Relaxed point defects in YTaPt6 (P4/mmm)

Each is one defect in a periodic cell, named by the atoms that it adds and removes. Nearby atoms may have rearranged, and its site needn't be the most stable one. Unless it was free, the lattice is the bulk crystal's, which may come from another functional.

One interstitial C atom (CPt12Ta2Y2), relaxed in r2SCAN with the lattice free:
17
Lattice="3.9594 -3.9589 -0.0006 -0.0347 -7.9535 0.265 0.1979 -19.5979 -8.0718" pbc="T T T"
Y 3.963 -27.715 -7.856
Pt 2.005 -21.755 -7.63
Pt 3.936 -25.729 -5.696
Pt 1.99 -23.783 -5.695
Pt 3.954 -21.784 -5.644
Pt 1.975 -19.806 -5.644
Ta 4.025 -15.775 -4.05
Pt 2 -13.841 -3.951
Pt 2.104 -17.697 -3.949
Ta 0.091 -15.75 -3.945
Pt 2.127 -11.707 -2.163
Pt 0.175 -9.755 -2.163
Pt 2.133 -7.776 -2.227
Pt 0.146 -5.789 -2.227
C 2.169 -9.713 -1.213
Pt 2.117 -5.806 -0.078
Y 0.118 -7.805 0.2

One interstitial B atom (BPt12Ta2Y2), relaxed in r2SCAN with the lattice free:
17
Lattice="3.9515 -3.9516 -0.963 -0.0602 -7.9632 -0.963 1.1063 18.9522 -6.4429" pbc="T T T"
Pt 4.108 5.971 -6.209
B 4.071 11.963 -6.138
Pt 2.187 7.891 -5.743
Pt 4.132 9.835 -5.743
Pt 2.1 11.866 -5.246
Ta 4.303 -0.304 -4.944
Ta 4.328 3.683 -4.504
Pt 2.33 1.669 -4.446
Pt 2.356 5.654 -3.993
Pt 2.514 -4.505 -3.33
Pt 0.556 -2.547 -2.854
Pt 2.534 -0.569 -2.854
Pt 0.54 1.425 -2.367
Pt 2.725 -6.749 -1.694
Pt 2.783 -2.796 -0.97
Y 0.798 -4.822 -0.81
Y 0.826 -0.839 -0.33

One Y vacancy (Pt48Ta8Y7), relaxed in r2SCAN:
63
Lattice="-8.0594 -8.0594 0 0 8.0594 8.0817 -16.1189 16.1189 16.1633" pbc="T T T"
Pt -6.114 -6.114 0
Y -4.03 -4.03 0
Pt -1.946 -1.946 0
Pt -10.071 -2.012 4.048
Pt -6.047 -2.012 4.048
Ta -4.03 0 4.041
Pt -6.047 2.012 4.048
Pt -2.012 2.012 4.034
Ta -4.03 4.03 4.041
Ta 0 4.03 4.041
Ta -8.059 0 4.082
Pt -12.087 -2.014 5.931
Pt -4.032 2.014 5.931
Pt -6.045 4.028 5.931
Pt -2.014 4.032 5.931
Pt -8.059 -1.99 5.963
Pt -10.049 0 5.963
Pt -6.07 0 5.963
Pt -8.059 1.99 5.963
Pt -10.005 1.946 8.082
Pt -14.103 2.015 8.082
Y -12.089 4.03 8.082
Y -8.059 4.01 8.082
Pt -10.075 6.044 8.082
Pt -6.044 6.044 8.082
Y -8.059 8.059 8.082
Y -4.01 8.059 8.082
Pt -14.105 4.032 10.232
Pt -10.074 4.028 10.232
Pt -12.091 6.045 10.232
Pt -8.059 6.045 10.23
Pt -10.074 8.059 10.23
Pt -6.045 8.059 10.23
Pt -8.059 10.074 10.23
Pt -4.028 10.074 10.232
Pt -14.107 6.047 12.116
Ta -12.089 8.059 12.122
Pt -10.071 10.071 12.129
Ta -12.089 12.089 12.122
Ta -8.059 12.089 12.122
Pt -20.151 6.045 14.013
Pt -16.119 6.045 14.015
Pt -18.134 8.059 14.015
Pt -14.104 8.059 14.015
Pt -16.119 10.074 14.015
Pt -12.087 10.074 14.013
Pt -14.105 12.091 14.013
Pt -10.074 12.087 14.013
Pt -18.134 10.075 16.163
Y -16.119 12.109 16.163
Pt -14.173 14.173 16.163
Y -12.109 16.119 16.163
Pt -22.164 12.087 18.313
Pt -18.133 12.091 18.313
Pt -20.147 14.105 18.313
Pt -16.119 14.129 18.282
Pt -18.109 16.119 18.282
Pt -14.129 16.119 18.282
Pt -16.119 18.109 18.282
Pt -12.091 18.133 18.313
Pt -18.131 14.107 20.197
Ta -16.119 16.119 20.163
Pt -14.107 18.131 20.197

One Ta vacancy (Pt48Ta7Y8), relaxed in r2SCAN:
63
Lattice="-8.0594 -8.0594 0 0 8.0594 8.0817 -16.1189 16.1189 16.1633" pbc="T T T"
Pt -6.044 -6.044 0.001
Y -4.03 -4.03 0
Pt -2.015 -2.015 0.001
Pt -10.074 -2.015 4.041
Pt -6.045 -2.015 4.041
Ta -8.059 0 4.041
Pt -6.045 2.015 4.041
Pt -2.027 2.027 4.041
Ta -4.03 4.03 4.041
Pt -12.086 -2.016 5.938
Pt -8.059 -2.014 5.932
Pt -10.073 0 5.932
Pt -6.045 0 5.932
Pt -8.059 2.014 5.932
Pt -4.032 2.016 5.938
Pt -6.043 4.027 5.938
Pt -2.016 4.032 5.938
Pt -10.075 2.015 8.082
Y -12.089 4.03 8.082
Y -8.059 4.03 8.082
Pt -6.044 6.044 8.081
Y -4.03 8.059 8.082
Pt -14.103 4.027 10.225
Pt -10.076 4.032 10.225
Pt -12.086 6.043 10.225
Pt -8.059 6.045 10.232
Pt -10.073 8.059 10.232
Pt -6.045 8.059 10.232
Pt -8.059 10.073 10.232
Pt -4.032 10.076 10.225
Ta -16.119 4.095 12.122
Pt -18.146 6.032 12.122
Pt -14.092 6.032 12.122
Ta -12.154 8.059 12.122
Pt -14.092 10.087 12.122
Pt -10.074 10.074 12.122
Ta -12.089 12.089 12.122
Pt -20.151 6.043 14.02
Pt -16.119 6.044 14.012
Pt -18.134 8.059 14.012
Pt -14.104 8.059 14.012
Pt -16.119 10.075 14.012
Pt -12.086 10.076 14.02
Pt -14.103 12.092 14.02
Pt -10.076 12.086 14.02
Y -16.119 8.059 16.144
Pt -18.134 10.075 16.163
Pt -14.104 10.075 16.163
Y -16.119 12.089 16.163
Pt -14.104 14.104 16.164
Pt -10.075 14.104 16.163
Y -16.119 16.119 16.182
Y -12.089 16.119 16.163
Pt -22.162 12.092 18.307
Pt -18.135 12.086 18.307
Pt -20.151 14.103 18.307
Pt -16.119 14.104 18.315
Pt -18.134 16.119 18.315
Pt -14.104 16.119 18.315
Pt -16.119 18.134 18.315
Pt -12.086 18.135 18.307
Ta -20.084 16.119 20.204
Ta -16.119 20.084 20.204

One Pt vacancy (Pt47Ta8Y8), relaxed in r2SCAN:
63
Lattice="-8.0594 -8.0594 0 0 8.0594 8.0817 -16.1189 16.1189 16.1633" pbc="T T T"
Y -7.978 -7.978 0
Y -4.111 -4.111 0
Pt -2.015 -2.015 0
Pt -10.074 -2.015 4.041
Pt -6.045 -2.015 4.041
Pt -6.045 2.015 4.045
Pt -2.015 2.015 4.041
Ta -0.01 4.04 4.053
Pt -12.09 -2.028 5.947
Pt -8.058 -2.002 5.947
Pt -10.061 0.001 5.947
Pt -6.045 0.001 5.907
Pt -8.059 2.015 5.907
Pt -4.03 2.015 5.907
Pt -6.045 4.029 5.907
Pt -2.028 4.029 5.947
Pt -14.104 2.015 8.082
Pt -10.047 2.015 8.082
Y -7.978 3.948 8.082
Y -12.085 4.034 8.082
Pt -10.074 6.045 8.082
Pt -6.045 6.017 8.082
Y -8.064 8.055 8.082
Y -4.025 8.055 8.082
Pt -14.104 4.032 10.224
Pt -10.061 4.029 10.217
Pt -8.058 6.032 10.217
Pt -12.09 6.057 10.217
Pt -10.087 8.061 10.217
Pt -6.045 8.057 10.224
Pt -8.062 10.074 10.224
Pt -4.027 10.074 10.224
Ta -16.129 4.04 12.111
Ta -12.079 4.04 12.111
Pt -18.134 6.045 12.122
Pt -14.104 6.045 12.122
Ta -16.129 8.05 12.134
Ta -12.079 8.05 12.134
Ta -8.069 8.05 12.111
Pt -10.074 10.074 12.122
Ta -12.079 12.099 12.134
Pt -16.118 6.032 14.028
Pt -20.15 6.057 14.028
Pt -18.147 8.061 14.028
Pt -14.104 8.057 14.021
Pt -16.121 10.074 14.021
Pt -12.087 10.074 14.021
Pt -14.104 12.092 14.021
Pt -10.061 12.088 14.028
Y -20.23 8.141 16.163
Pt -18.161 10.074 16.163
Y -16.124 12.094 16.163
Pt -14.104 14.131 16.163
Pt -22.163 12.088 18.338
Pt -18.147 12.088 18.298
Pt -20.15 14.091 18.298
Pt -16.118 14.117 18.298
Pt -18.121 16.12 18.298
Pt -14.104 16.12 18.338
Pt -16.118 18.134 18.338
Pt -12.09 18.134 18.338
Ta -20.139 16.109 20.192
Pt -14.104 18.134 20.2

One interstitial H atom (HPt12Ta2Y2), relaxed in r2SCAN with the lattice free:
17
Lattice="4.0399 -4.0399 0 -8.088 -0.0081 -0.0209 20.1991 -0.0006 -8.1027" pbc="T T T"
Y 16.148 -0.016 -8.097
Y 20.199 -0.005 -8.102
Pt 14.169 -1.995 -7.994
Pt 12.097 -2.034 -5.975
Pt 10.091 -0.027 -5.975
Pt 16.162 -2.032 -5.932
Pt 14.132 -0.002 -5.932
Ta 12.133 -4.031 -4.082
Pt 6.01 -2.074 -4.084
Pt 10.097 -2.027 -4.064
Ta 3.994 -0.051 -4.094
Pt -0.075 -2.03 -2.226
Pt 4.024 -2.039 -2.151
Pt -2.026 -0.079 -2.226
Pt 2.005 -0.02 -2.151
H 1.35 -2.694 -1.327
Pt -2.029 -2.033 -0.011

One interstitial F atom (FPt48Ta8Y8), relaxed in r2SCAN with the lattice free:
65
Lattice="8.1361 8.0534 0 0 -8.0534 8.1305 16.2721 16.1069 -16.2611" pbc="T T T"
Pt 16.275 14.115 -14.114
Pt 18.309 16.122 -14.101
Pt 20.362 18.12 -14.117
Pt 22.39 20.142 -14.101
Ta 16.275 12.122 -12.216
Pt 14.263 14.094 -12.199
Pt 18.286 14.094 -12.199
Ta 16.275 16.065 -12.181
Ta 20.343 16.145 -12.199
Pt 18.395 18.12 -12.171
Pt 22.29 18.12 -12.226
Ta 20.343 20.096 -12.199
Pt 14.24 12.066 -10.296
Pt 16.275 14.072 -10.284
Pt 18.295 16.098 -10.296
Pt 20.323 18.12 -10.281
Pt 13.919 10.067 -8.133
F 16.275 10.067 -8.133
Y 20.386 12.134 -8.133
Y 16.275 12.162 -8.133
Pt 14.254 14.082 -8.133
Pt 18.295 14.082 -8.133
Y 20.299 16.053 -8.133
Pt 8.138 6.019 -5.983
Pt 10.159 8.045 -5.971
Pt 14.24 8.068 -5.971
Pt 12.187 10.067 -5.986
Pt 14.24 12.066 -5.971
Pt 18.309 12.066 -5.971
Pt 12.207 6.04 -5.928
Pt 16.275 10.067 -5.681
Ta 8.138 4.068 -4.051
Pt 6.127 6.04 -4.068
Pt 10.15 6.04 -4.068
Ta 8.138 8.012 -4.085
Ta 12.207 8.091 -4.068
Pt 10.259 10.067 -4.096
Ta 12.207 12.042 -4.068
Pt 14.154 10.067 -4.041
Pt 6.118 4.035 -2.166
Pt 10.159 4.035 -2.166
Pt 12.207 6.04 -2.209
Pt 8.138 6.061 -2.153
Pt 14.254 8.045 -2.166
Pt 10.173 8.068 -2.166
Pt 16.275 10.067 -2.189
Pt 12.226 10.067 -2.15
Y 8.139 0.017 -0.003
Pt 2.358 2.013 -0.003
Pt 6.109 2.013 -0.003
Pt 10.168 2.013 -0.003
Y 8.138 4.01 -0.003
Y 12.163 4.081 -0.003
Pt 6.118 6.051 -0.003
Pt 10.159 6.051 -0.003
Y 8.138 7.972 -0.003
Y 12.25 7.999 -0.003
Pt 4.07 -2.013 2.203
Pt 6.118 -0.009 2.16
Pt 8.138 2.013 2.183
Pt 10.159 4.035 2.16
Pt 8.138 2.013 5.676
Pt 4.07 -2.013 5.922
Pt 2.037 -4.041 5.965
Pt 6.104 0.015 5.965

One interstitial O atom (OPt48Ta8Y8), relaxed in r2SCAN with the lattice free:
65
Lattice="0 -8.1357 8.0303 -8.1358 0 8.0303 16.2715 -16.2716 -16.0606" pbc="T T T"
Pt 14.247 -16.272 -13.904
Pt 14.249 -18.306 -12.027
Pt 12.172 -14.197 -10.178
Pt 14.254 -22.378 -8.022
Y 12.215 -20.339 -8.031
Pt 10.176 -18.301 -8.022
Y 8.147 -16.272 -8.015
Y 12.187 -16.272 -8.026
Pt 10.176 -14.242 -8.022
Y 8.147 -12.231 -8.026
Pt 12.214 -22.371 -5.893
Pt 10.183 -20.341 -5.893
Pt 8.147 -18.307 -5.874
Pt 10.183 -16.272 -5.874
Pt 8.147 -14.236 -5.874
Pt 6.111 -12.202 -5.893
Pt 6.124 -8.136 -5.946
Ta 8.147 -16.272 -4.107
Pt 10.181 -18.306 -3.996
Pt 6.113 -14.237 -3.996
Ta 4.079 -12.204 -4.011
Pt 6.137 -10.146 -4.044
Ta 4.121 -8.136 -4.026
O 8.147 -16.272 -2.182
Pt 10.222 -20.383 -2.148
Pt 8.147 -18.601 -2.15
Pt 5.817 -16.272 -2.15
Pt 6.073 -12.16 -2.148
Pt 4.122 -10.21 -2.148
Pt 2.341 -8.136 -2.15
Pt 6.113 -18.305 -0.027
Y 8.147 -16.272 -0.025
Pt 6.113 -14.238 -0.027
Y 4.079 -12.204 0
Pt 2.045 -10.17 -0.027
Pt 2.045 -6.102 -0.027
Y 0.011 -4.04 0.005
Pt 4.08 -18.308 2.137
Pt 4.08 -14.235 2.137
Pt 2.048 -12.202 2.137
Pt 0.011 -10.159 2.084
Pt 2.035 -8.136 2.084
Pt 0.011 -6.112 2.084
Pt -2.025 -4.069 2.137
Pt 2.046 -14.237 4.034
Ta 0.011 -12.162 4.004
Pt 2.022 -10.146 3.987
Ta 0.011 -8.136 3.973
Pt -1.999 -6.126 3.987
Ta -4.057 -4.068 4.02
Ta 0.011 -4.109 4.004
Pt 0.011 -13.942 5.88
Pt 2.086 -12.16 5.882
Pt 0.011 -10.145 5.885
Pt -1.998 -8.136 5.885
Pt -4.013 -6.061 5.882
Pt 0.011 -6.126 5.885
Pt -2.063 -4.111 5.882
Pt -4.1 -2.075 5.882
Pt -2.018 -10.165 8.038
Y -4.029 -8.136 8.035
Pt -4.058 -10.172 10.167
Ta -4.098 -8.136 12.034
Pt -6.114 -6.126 12.017
Pt -6.115 -8.136 13.915

One interstitial Cl atom (ClPt48Ta8Y8), relaxed in r2SCAN with the lattice free:
65
Lattice="0 -8.1477 8.1127 -8.1477 0 8.1127 16.2954 -16.2954 -16.2255" pbc="T T T"
Pt 14.212 -16.347 -14.062
Pt 14.285 -18.357 -12.162
Pt 12.227 -14.272 -10.29
Y 12.228 -16.3 -8.125
Pt 10.194 -14.266 -8.113
Pt 10.171 -20.374 -5.951
Pt 8.155 -18.357 -5.951
Pt 8.155 -14.629 -5.975
Cl 8.155 -12.226 -5.967
Pt 12.182 -22.464 -5.949
Pt 10.245 -16.347 -5.949
Pt 6.064 -8.105 -5.949
Ta 8.155 -20.374 -4.052
Ta 12.18 -20.374 -4.054
Ta 8.155 -16.349 -4.054
Pt 6.13 -14.251 -4.083
Pt 6.13 -10.201 -4.083
Pt 10.171 -22.391 -4.049
Pt 10.171 -18.357 -4.049
Pt 10.213 -20.374 -2.156
Pt 8.155 -18.316 -2.156
Pt 6.109 -16.302 -2.178
Pt 8.155 -14.304 -2.154
Pt 6.076 -12.226 -2.154
Pt 4.079 -10.181 -2.178
Pt 4.083 -6.124 -2.178
Y 8.155 -20.374 -0.27
Pt 6.115 -18.334 -0.001
Pt 6.119 -14.262 -0.006
Y 4.11 -12.226 -0.024
Pt 2.047 -10.186 -0.001
Y 4.081 -8.152 -0.012
Pt 2.043 -6.114 -0.006
Y 0.007 -4.078 -0.002
Pt 5.752 -20.374 2.138
Pt 2.41 -12.226 2.138
Pt 0.007 -9.823 2.138
Pt 4.034 -18.284 2.164
Pt 4.128 -14.316 2.164
Pt 2.097 -8.105 2.164
Pt 0.007 -6.095 2.162
Pt -2.01 -4.078 2.162
Ta 4.081 -16.3 4.031
Pt 2.032 -14.251 4.03
Pt 2.032 -10.201 4.03
Ta 0.007 -8.103 4.059
Pt -2.01 -6.095 4.063
Ta -4.018 -4.078 4.059
Ta 0.007 -12.226 4.435
Pt 2.052 -16.302 5.935
Pt -2.039 -8.15 5.935
Pt -4.065 -2.033 5.935
Pt 2.085 -12.226 5.959
Pt 0.007 -10.148 5.959
Pt 0.007 -6.136 5.957
Pt -2.051 -4.078 5.957
Y 0.007 -16.271 8.088
Pt -2.029 -10.19 8.107
Y 0.007 -8.181 8.088
Pt -2.033 -6.118 8.112
Y -4.096 -4.078 8.088
Pt -6.105 -2.043 8.107
Pt -4.02 -10.136 10.277
Ta -4.067 -8.152 12.144
Pt -6.095 -8.15 14.048
